Relaxed point defects in MgZn7O8 (Cm)

Each is one defect in a periodic cell, named by the atoms that it adds and removes. Nearby atoms may have rearranged, and its site needn't be the most stable one. Unless it was free, the lattice is the bulk crystal's, which may come from another functional.

One Zn vacancy (Mg4O32Zn27, net moment 1.9 μB), relaxed in r2SCAN:
63
Lattice="-5.1987 -6.4778 -5.61 5.1987 -6.4778 5.61 -5.1994 6.4778 5.6098" pbc="T T T"
O -3.278 -8.251 -2.894
O -3.278 -4.705 -2.894
Zn -5.183 -4.883 -2.795
Zn -2.575 -9.695 -1.862
O -5.814 -3.25 -1.862
Zn -2.575 -3.261 -1.862
Zn -7.785 -3.245 -1.881
Zn -5.169 -6.478 -0.027
Mg -0.029 -6.478 0.011
Mg -5.191 -3.243 -0.003
O -3.218 -3.232 -0.001
Zn -5.185 0 0.014
O -3.198 0 0.003
O -3.259 -6.478 0.181
O -0.607 -11.351 0.931
Zn -2.579 -8.108 0.92
O -0.603 -8.111 0.945
O -5.813 -4.857 0.921
Zn -2.579 -4.847 0.92
O -0.603 -4.845 0.945
Zn -7.78 -1.597 0.948
O -5.806 -1.63 0.917
Zn -2.578 -1.627 0.94
O -0.607 -1.605 0.931
O -3.203 -8.102 2.806
Zn 0.013 -8.12 2.81
O 1.998 -8.093 2.818
Zn -5.188 -4.87 2.783
O -3.203 -4.854 2.806
O 1.998 -4.863 2.818
Zn 0.013 -4.835 2.81
Zn -5.233 -1.602 2.804
O -3.216 -1.637 2.794
Zn 0.016 -1.595 2.815
Zn -5.233 1.602 2.804
O -3.216 1.637 2.794
Zn -2.572 -6.478 3.73
O -0.593 -6.478 3.736
Zn 2.621 -6.478 3.744
O -5.798 -3.256 3.742
Zn -2.587 -3.233 3.729
O -0.615 -3.228 3.748
O -5.583 0 3.743
O -0.671 0 3.744
O -5.798 3.256 3.742
Zn -2.678 0 3.754
Mg -5.185 -6.478 5.602
O -3.211 -6.478 5.59
Zn -5.181 -3.248 5.622
O -3.194 -3.241 5.602
Mg 0.008 -3.235 5.607
O 1.981 -3.246 5.609
O -3.234 0 5.648
Zn -5.181 3.248 5.622
O -3.194 3.241 5.602
Zn 2.621 -4.851 6.55
O -0.607 -4.847 6.527
O -0.614 -1.621 6.531
Zn -2.581 -4.881 6.558
Zn -2.589 -1.615 6.552
Zn -2.589 1.615 6.552
Zn 0.011 -1.608 8.393
O -0.6 0 9.35
